Relaxed surfaces of CaCrTeO6 (P312)

Miller indices refer to the conventional cell with roughly a = 5.1 Å, c = 5.0 Å. A slab's termination, or an adsorbate's site, needn't be the most stable one. Unless it was free, the lattice is the bulk crystal's, which may come from another functional.

A (10-11) slab (8 Ca, 8 Cr, 48 O and 8 Te atoms), relaxed in r2SCAN+rVV10 with the first 28 atoms held:
72
Lattice="7.1137 0 0 -3.4976 9.4553 0 0 0 27.1582" pbc="T T F"
Cr 3.5 3.991 11.338
Cr 1.751 8.718 11.338
O 2.203 2.572 11.632
O 0.454 7.3 11.632
Ca -0.133 2.694 11.917
Ca -1.882 7.422 11.917
O 4.592 2.832 12.238
O 2.843 7.559 12.238
Te 3.373 1.287 12.425
Te 1.624 6.015 12.425
O 1.948 0.097 12.84
O 0.199 4.825 12.84
O 4.801 0.176 13.026
O 3.052 4.903 13.026
O 0.151 1.778 14.132
O -1.598 6.506 14.132
O 2.988 1.844 14.283
O 1.239 6.572 14.283
Cr 1.568 0.739 14.64
Cr -0.18 5.467 14.64
O -1.389 3.941 14.948
O -3.138 8.669 14.948
Ca 3.376 4.048 15.207
Ca 1.627 8.776 15.207
O 1.03 4.162 15.469
O -0.719 8.89 15.469
Te -0.187 2.746 15.822
Te -1.936 7.474 15.822
O 1.234 3.594 7.42
O -0.515 8.322 7.42
O 5.687 3.747 7.497
O 3.938 8.475 7.497
O 5.91 1.289 8.118
Cr 0.017 2.829 8.114
O 4.161 6.017 8.118
Cr -1.732 7.557 8.114
Ca 3.521 1.33 8.708
Ca 1.772 6.058 8.708
O 1.179 1.416 8.768
O -0.57 6.144 8.768
Te 6.996 0.025 9.081
Te 5.247 4.753 9.081
O 3.844 3.491 9.463
O 2.095 8.218 9.463
O -0.344 3.582 9.683
O -2.093 8.31 9.683
O 3.8 0.499 10.729
O 2.052 5.226 10.729
O 6.657 0.59 10.849
O 4.908 5.317 10.849
O 5.501 1.483 16.25
O 3.752 6.211 16.251
O 1.209 1.55 16.37
O -0.54 6.278 16.37
O 3.686 3.145 17.3
O 1.937 7.872 17.3
O -0.542 3.273 17.63
O -2.29 8.001 17.63
Cr 5.152 1.968 18.043
Cr 3.404 6.695 18.043
O 3.826 0.569 18.347
O 2.078 5.297 18.347
Ca 1.478 0.748 18.498
Ca -0.27 5.475 18.498
O 6.222 0.731 18.925
Te 3.245 3.903 18.941
O 4.473 5.459 18.924
Te 1.497 8.631 18.941
O 1.914 2.853 19.618
O 4.753 2.949 19.608
O 0.166 7.581 19.618
O 3.004 7.677 19.607

A (2-1-11) slab (12 Ca, 12 Cr, 72 O and 12 Te atoms), relaxed in r2SCAN+rVV10:
108
Lattice="8.8422 0 0 0 11.2403 0 0 0 28.4647" pbc="T T F"
O 6.499 8.805 7.718
O 1.855 2.995 7.771
O 2.838 9.097 8.038
O 6.87 3.642 8.116
Ca 4.6 5.489 8.223
O 0.028 6.859 8.207
O 4.345 1.014 8.316
O 4.284 3.382 8.559
Cr 2.839 2.146 8.664
Te 5.84 2.24 8.722
Te 1.538 8.019 8.701
Cr 7.485 8.061 8.675
O 0.055 9.225 8.734
O 7.015 0.796 8.846
O 2.642 6.436 8.79
O 1.901 0.643 9.034
O 6.421 6.499 8.972
Ca 8.673 4.412 9.691
Ca 4.24 10.161 9.695
O 2.69 2.478 10.423
O 4.474 7.931 10.545
O 7.21 8.234 10.47
O 8.828 2.267 10.573
O 5.92 2.408 10.575
O 1.634 8.036 10.565
O 4.558 5.411 10.685
Cr 7.323 0.991 10.816
Cr 2.977 6.623 10.783
Te 1.399 0.998 10.881
Te 5.952 6.756 10.861
O 8.823 10.998 10.995
O 1.575 5.263 11.146
O 7.27 5.421 11.223
O 5.927 10.892 11.219
O 2.764 10.943 11.298
Ca 4.368 3.325 12.022
Ca 0.028 8.954 12.065
O 1.607 1.332 12.745
O 2.887 6.788 12.713
O 6.037 6.963 12.733
O 7.226 1.229 12.77
Te 1.448 5.572 13.037
O 0.011 6.824 13.011
O 4.391 1.217 13.051
Te 5.841 11.217 13.102
O 8.744 4.336 13.171
Cr 7.381 5.542 13.183
O 4.317 9.968 13.249
Cr 2.937 11.174 13.209
O 6.006 4.202 13.449
O 2.648 4.071 13.46
O 7.102 9.727 13.509
O 1.611 9.798 13.528
Ca 8.801 2.159 14.232
Ca 4.366 7.779 14.232
O 1.611 5.76 14.937
O 6.006 0.116 15.016
O 2.648 0.247 15.005
O 7.102 5.831 14.956
O 4.317 5.59 15.216
Cr 2.937 4.384 15.256
Cr 7.381 10.016 15.282
O 8.744 11.222 15.294
O 4.391 3.101 15.414
Te 5.841 4.341 15.363
Te 1.448 9.986 15.427
O 0.011 8.734 15.454
O 1.607 2.985 15.72
O 7.226 3.089 15.695
O 6.037 8.595 15.731
O 2.887 8.77 15.751
Ca 4.368 0.993 16.442
Ca 0.028 6.604 16.4
O 2.764 4.615 17.167
O 5.927 4.666 17.245
O 7.27 10.137 17.242
O 1.575 10.295 17.318
O 8.823 4.56 17.47
Te 1.399 3.319 17.584
Cr 7.323 3.326 17.649
Te 5.952 8.802 17.604
Cr 2.977 8.935 17.682
O 4.558 10.147 17.78
O 5.92 1.91 17.889
O 8.828 2.05 17.891
O 1.634 7.522 17.9
O 4.474 7.627 17.92
O 2.69 1.84 18.042
O 7.21 7.324 17.995
Ca 4.24 5.397 18.77
Ca 8.673 11.146 18.774
O 1.901 3.674 19.43
O 6.421 9.059 19.492
O 7.015 3.522 19.619
Te 5.84 2.077 19.743
O 0.055 6.333 19.73
O 2.642 9.122 19.675
Cr 2.839 2.172 19.801
Te 1.538 7.539 19.764
Cr 7.485 7.497 19.79
O 4.284 0.935 19.905
O 4.345 3.304 20.149
Ca 4.6 10.069 20.241
O 6.87 0.675 20.349
O 0.028 8.699 20.258
O 2.838 6.461 20.427
O 1.855 1.323 20.694
O 6.499 6.753 20.747

A (10-11) slab (8 Ca, 8 Cr, 48 O and 8 Te atoms), relaxed in r2SCAN+rVV10 with the first 28 atoms held:
72
Lattice="7.1137 0 0 -3.4976 9.4553 0 0 0 27.2526" pbc="T T F"
Cr -0.05 2.772 11.389
Cr -1.799 7.499 11.389
O 5.855 1.246 11.697
O 4.106 5.974 11.697
Ca 3.507 1.353 11.956
Ca 1.758 6.081 11.956
O 1.161 1.467 12.218
O -0.588 6.195 12.218
Te 7.057 0.051 12.571
Te 5.308 4.779 12.571
O 3.825 3.531 12.963
O 2.077 8.258 12.963
O -0.434 3.568 13.12
O -2.183 8.296 13.12
O 3.829 0.49 14.132
O 2.08 5.218 14.132
O 6.655 0.566 14.358
O 4.906 5.293 14.358
Cr 3.5 3.991 14.709
Cr 1.751 8.718 14.709
O 2.203 2.572 15.003
O 0.454 7.3 15.003
Ca -0.133 2.694 15.288
Ca -1.882 7.422 15.288
O 4.592 2.832 15.609
O 2.843 7.559 15.609
Te 3.373 1.287 15.796
Te 1.624 6.015 15.796
O 4.787 2.229 7.377
O 3.039 6.957 7.377
O 2.153 2.454 7.523
O 0.404 7.182 7.523
Cr 3.59 1.519 8.134
Cr 1.841 6.246 8.134
O 2.377 0 8.153
O 0.628 4.728 8.153
O 4.751 0.127 8.821
Ca 7.091 0.058 8.849
Ca 5.342 4.786 8.849
O 3.002 4.855 8.821
Te 1.714 3.449 9.108
Te -0.035 8.177 9.108
O 0.293 2.229 9.475
O -1.456 6.957 9.475
O 3.257 2.3 9.7
O 1.508 7.028 9.7
O 5.616 3.911 10.851
O 1.387 4.022 10.881
O 3.867 8.639 10.851
O -0.361 8.75 10.881
O 2.011 0.036 16.273
O 0.262 4.764 16.273
O 4.819 0.179 16.383
O 3.07 4.906 16.383
O 0.174 1.744 17.362
O -1.575 6.472 17.362
O 3.044 1.846 17.632
O 1.295 6.574 17.632
Cr 1.612 0.603 18.1
Cr -0.137 5.33 18.1
O -1.404 3.917 18.335
O -3.153 8.645 18.335
Ca 3.334 4.082 18.478
Ca 1.586 8.81 18.478
Te -0.229 2.54 18.996
O 0.991 4.041 19.004
Te -1.977 7.268 18.996
O -0.758 8.768 19.004
O 1.274 1.51 19.654
O 5.556 1.504 19.695
O -0.475 6.238 19.654
O 3.807 6.231 19.695

A (0001) slab (12 Ca, 12 Cr, 72 O and 12 Te atoms), relaxed in r2SCAN+rVV10 with the first 40 atoms held:
108
Lattice="8.8422 0 0 0 10.0815 0 0 0 30.0101" pbc="T T F"
Ca 0.024 0.157 12.507
Ca 4.418 2.678 12.507
Ca 0.024 5.198 12.507
Ca 4.418 7.718 12.507
O 2.724 1.72 13.936
O 6.054 1.753 13.927
O 4.422 4.561 13.905
O 2.724 6.761 13.936
O 6.054 6.794 13.927
O 4.422 9.601 13.905
O 8.81 2.089 13.964
O 1.653 4.283 13.957
O 7.238 4.277 13.951
O 8.81 7.13 13.964
O 1.653 9.324 13.957
O 7.238 9.318 13.951
Te 5.892 0.142 14.94
Te 5.892 5.183 14.94
Cr 2.986 0.254 14.998
Cr 7.407 2.633 15.012
Cr 2.986 5.295 14.998
Cr 7.407 7.674 15.012
Te 1.471 2.745 15.07
Te 1.471 7.786 15.07
O 4.389 0.798 16.046
O 4.389 5.839 16.046
O 1.633 1.134 16.083
O 7.145 1.167 16.074
O 0.001 3.367 16.105
O 6.074 3.645 16.053
O 2.817 3.651 16.059
O 1.633 6.175 16.083
O 7.145 6.208 16.074
O 0.001 8.408 16.105
O 2.817 8.692 16.059
O 6.074 8.685 16.053
Ca 8.839 0.21 17.503
Ca 4.445 2.73 17.503
Ca 8.839 5.25 17.503
Ca 4.445 7.771 17.503
Ca 8.831 0.063 8.015
Ca 4.424 2.674 7.972
O 7.06 9.272 8.846
O 2.745 1.656 8.873
O 6.158 1.704 8.868
O 0.072 2.058 8.895
O 7.098 4.124 8.884
O 1.825 4.189 8.879
O 4.45 4.604 8.884
O 2.705 6.729 8.934
O 6.094 6.755 8.941
O 8.773 7.266 8.852
O 1.716 9.249 8.912
O 4.382 9.744 8.911
Cr 2.94 5.28 9.936
Cr 7.282 7.65 9.921
Cr 3.016 0.042 10.012
Te 5.911 0.17 10.02
Te 1.548 2.674 9.993
Cr 7.461 2.753 9.976
Te 5.884 5.166 10.026
Te 1.392 7.689 10.004
O 1.678 1.068 11.024
O 7.264 1.088 10.993
O 0.01 3.314 11.032
O 7.225 6.082 11.043
O 8.827 8.416 11.048
O 4.468 0.803 11.093
O 2.821 3.587 11.059
O 6.057 3.573 11.064
O 4.379 5.807 11.057
O 1.583 6.106 11.052
O 2.779 8.639 11.053
O 6.117 8.632 11.051
O 4.379 4.648 18.945
O 6.069 6.86 18.941
O 4.469 9.655 18.9
O 2.784 1.826 18.951
O 6.126 1.805 18.96
O 8.827 2.028 18.973
O 1.569 4.36 18.963
O 7.219 4.351 18.971
O 2.831 6.877 18.953
O 0.013 7.129 18.987
O 7.257 9.35 19.018
O 1.67 9.393 18.985
Te 5.907 0.189 19.992
Cr 3.013 0.336 19.984
Te 1.392 2.77 20.002
Te 5.885 5.276 19.99
Cr 7.463 7.69 20.039
Te 1.549 7.785 20.014
Cr 7.284 2.791 20.098
Cr 2.941 5.178 20.068
O 4.381 0.706 21.091
O 1.728 1.214 21.095
O 2.705 3.734 21.073
O 6.084 3.682 21.07
O 4.452 5.844 21.124
O 1.833 6.273 21.131
O 7.103 6.314 21.129
O 0.071 8.396 21.116
O 6.14 8.729 21.136
O 2.742 8.807 21.133
O 7.057 1.162 21.169
O 8.77 3.171 21.167
Ca 0.003 0.315 21.991
Ca 4.404 7.771 22.041

A (11-21) slab (8 Ca, 8 Cr, 48 O and 8 Te atoms), relaxed in r2SCAN+rVV10 with the first 41 atoms held:
72
Lattice="7.1137 0 0 1.6182 6.9271 0 0 0 33.1802" pbc="T T F"
O 5.668 0.938 12.03
O 2.26 5.27 12.004
O 1.409 1.077 12.112
Ca 6.985 5.537 12.229
O 3.865 3.025 12.347
O 4.65 5.774 12.429
O 6.702 3.15 12.455
Cr 5.284 2.36 13.299
Te 3.48 4.638 13.425
O 4.074 1.184 14.303
O 2.052 3.737 14.311
O 4.905 3.892 14.441
Ca 1.728 1.402 14.489
O 7.312 5.801 14.537
O 6.493 1.617 14.667
O 3.024 5.995 14.675
Te 5.291 0.432 15.553
Cr 1.604 5.083 15.679
O 7.625 3.883 16.523
O 5.537 6.478 16.549
O 8.392 6.617 16.631
Ca 5.236 4.15 16.749
O 2.116 1.638 16.867
O 2.901 4.386 16.949
O 4.953 1.763 16.975
Cr 3.535 0.972 17.819
Te 1.731 3.251 17.945
O 7.416 2.35 18.831
O 3.943 6.724 18.823
Ca 7.092 0.014 19.009
O 3.156 2.505 18.961
O 5.563 4.414 19.057
O 4.744 0.23 19.187
O 1.275 4.607 19.195
Te 5.16 5.971 20.073
Cr 6.969 3.696 20.199
O 5.876 2.496 21.043
O 3.789 5.09 21.069
O 6.643 5.23 21.151
Ca 3.488 2.762 21.268
O 0.367 0.251 21.386
O 6.047 6.688 7.495
O 7.146 1.87 7.587
O 1.124 4.193 7.798
O 5.614 4.039 7.915
Ca 8.261 6.487 8.127
Cr 7.09 3.225 8.433
Te 5.338 5.774 8.913
O 3.743 5.007 9.577
O 5.832 2.525 9.835
O 3.176 0.38 9.898
O 1.115 2.86 9.924
O 6.839 5.337 9.874
O 0.327 0.249 10.005
Ca 3.487 2.662 10.128
Te 7.077 1.779 11.084
Cr 3.415 6.419 11.056
O 3.238 0.367 21.44
O 1.178 3.033 21.459
Te 7.172 1.82 22.403
Cr 3.434 6.461 22.471
Ca 7.105 5.605 23.342
O 1.55 1.075 23.39
O 5.72 1.054 23.381
O 2.37 5.257 23.379
O 4.783 5.816 23.739
O 6.905 3.189 23.769
O 3.869 3 24.012
Cr 5.491 2.476 24.747
Te 3.703 4.747 24.865
O 5.438 4.088 25.573
O 5.562 1.477 25.94

A (0001) slab (20 Ca, 20 Cr, 120 O and 20 Te atoms), relaxed in r2SCAN+rVV10 with the first 68 atoms held:
180
Lattice="8.8422 0 0 0 10.0815 0 0 0 40.0034" pbc="T T F"
Te 1.471 2.745 15.07
Te 1.471 7.786 15.07
O 4.389 0.798 16.046
O 4.389 5.839 16.046
O 1.633 1.134 16.083
O 7.145 1.167 16.074
O 0.001 3.367 16.105
O 6.074 3.645 16.053
O 2.817 3.651 16.059
O 1.633 6.175 16.083
O 7.145 6.208 16.074
O 0.001 8.408 16.105
O 2.817 8.692 16.059
O 6.074 8.685 16.053
Ca 8.839 0.21 17.503
Ca 4.445 2.73 17.503
Ca 8.839 5.25 17.503
Ca 4.445 7.771 17.503
O 2.817 1.809 18.948
O 0.001 2.093 18.902
O 1.633 4.326 18.924
O 7.145 4.293 18.933
O 2.817 6.85 18.948
O 0.001 7.133 18.902
O 7.145 9.333 18.933
O 1.633 9.367 18.924
O 6.074 1.815 18.954
O 4.389 4.662 18.961
O 6.074 6.856 18.954
O 4.389 9.703 18.961
Te 1.471 2.715 19.937
Te 1.471 7.756 19.937
Cr 2.986 0.165 20.008
Cr 7.407 2.827 19.995
Cr 2.986 5.206 20.008
Cr 7.407 7.867 19.995
Te 5.892 0.277 20.066
Te 5.892 5.318 20.066
O 1.653 1.177 21.05
O 8.81 3.371 21.043
O 1.653 6.218 21.05
O 8.81 8.412 21.043
O 4.422 0.899 21.102
O 7.238 1.183 21.056
O 2.724 3.74 21.071
O 6.054 3.707 21.08
O 4.422 5.94 21.102
O 7.238 6.224 21.056
O 6.054 8.748 21.08
O 2.724 8.781 21.071
Ca 0.024 0.262 22.5
Ca 4.418 2.782 22.5
Ca 0.024 5.303 22.5
Ca 4.418 7.823 22.5
O 2.724 1.825 23.929
O 6.054 1.858 23.92
O 7.238 4.382 23.944
O 4.422 4.665 23.899
O 2.724 6.865 23.929
O 6.054 6.899 23.92
O 7.238 9.422 23.944
O 4.422 9.706 23.899
O 8.81 2.194 23.958
O 1.653 4.388 23.951
O 8.81 7.235 23.958
O 1.653 9.429 23.951
Te 5.892 0.247 24.934
Te 5.892 5.288 24.934
Ca 8.833 0.059 8.018
Ca 4.416 2.673 7.973
O 7.057 9.275 8.846
O 2.741 1.652 8.877
O 6.152 1.706 8.869
O 0.069 2.057 8.895
O 7.097 4.126 8.882
O 1.824 4.185 8.879
O 4.446 4.604 8.882
O 2.701 6.727 8.938
O 6.09 6.757 8.939
O 8.771 7.269 8.855
O 1.714 9.246 8.921
O 4.378 9.74 8.916
Cr 2.936 5.277 9.939
Cr 7.279 7.652 9.92
Cr 3.014 0.038 10.02
Te 5.908 0.172 10.021
Te 1.545 2.671 9.995
Cr 7.458 2.755 9.975
Te 5.881 5.167 10.022
Te 1.39 7.685 10.011
O 1.674 1.067 11.028
O 7.263 1.089 10.992
O 0.006 3.316 11.032
O 7.218 6.084 11.042
O 4.467 0.806 11.096
O 2.818 3.585 11.059
O 6.055 3.576 11.063
O 4.376 5.803 11.057
O 1.574 6.099 11.055
O 8.824 8.413 11.053
O 2.779 8.635 11.06
O 6.117 8.634 11.051
Ca 0.021 0.156 12.498
Ca 4.415 2.688 12.504
Ca 8.841 5.2 12.519
Ca 4.439 7.706 12.512
O 2.723 1.718 13.936
O 6.06 1.749 13.923
O 4.423 4.572 13.9
O 2.729 6.765 13.934
O 6.062 6.79 13.923
O 7.234 9.314 13.949
O 4.423 9.596 13.902
O 8.811 2.095 13.961
O 1.651 4.287 13.961
O 7.23 4.273 13.951
O 8.811 7.128 13.969
O 1.652 9.325 13.958
Te 5.891 0.141 14.94
Te 5.891 5.183 14.944
Cr 2.984 0.254 14.996
Cr 7.407 2.632 15.012
Cr 2.983 5.296 14.995
Cr 7.409 7.676 15.012
Cr 2.984 0.359 24.989
Cr 7.404 2.739 25.008
Cr 2.987 5.399 24.993
Cr 7.408 7.777 25.006
Te 1.469 2.85 25.063
Te 1.472 7.889 25.064
O 4.389 0.896 26.037
O 6.076 3.75 26.045
O 4.39 5.953 26.034
O 6.078 8.791 26.047
O 1.635 1.239 26.076
O 7.143 1.272 26.068
O 0.001 3.462 26.111
O 2.811 3.762 26.052
O 1.637 6.281 26.081
O 7.147 6.311 26.068
O 0.002 8.509 26.102
O 2.816 8.796 26.056
Ca 8.826 0.311 27.493
Ca 4.43 2.825 27.49
Ca 0.005 5.355 27.517
Ca 4.455 7.89 27.48
O 2.826 1.941 28.947
O 6.065 1.924 28.932
O 4.466 4.715 28.888
O 2.784 6.973 28.94
O 4.374 9.796 28.936
O 0.01 2.192 28.982
O 7.256 4.414 29.01
O 1.668 4.455 28.978
O 6.124 6.951 28.95
O 8.824 7.176 28.965
O 1.564 9.509 28.957
O 7.213 9.496 28.962
Te 5.881 0.34 29.982
Te 1.546 2.849 30.009
Cr 7.459 2.754 30.031
Te 5.904 5.333 29.98
Cr 3.011 5.483 29.972
Te 1.391 7.917 29.994
Cr 2.937 0.242 30.061
Cr 7.28 7.936 30.091
O 4.448 0.907 31.118
O 1.831 1.337 31.126
O 7.099 1.378 31.121
O 0.067 3.461 31.11
O 6.135 3.793 31.126
O 2.74 3.871 31.124
O 4.379 5.854 31.078
O 1.726 6.359 31.084
O 6.082 8.828 31.063
O 2.703 8.879 31.065
O 7.054 6.307 31.159
O 8.768 8.316 31.159
Ca 4.401 2.835 32.033
Ca 0.001 5.464 31.982
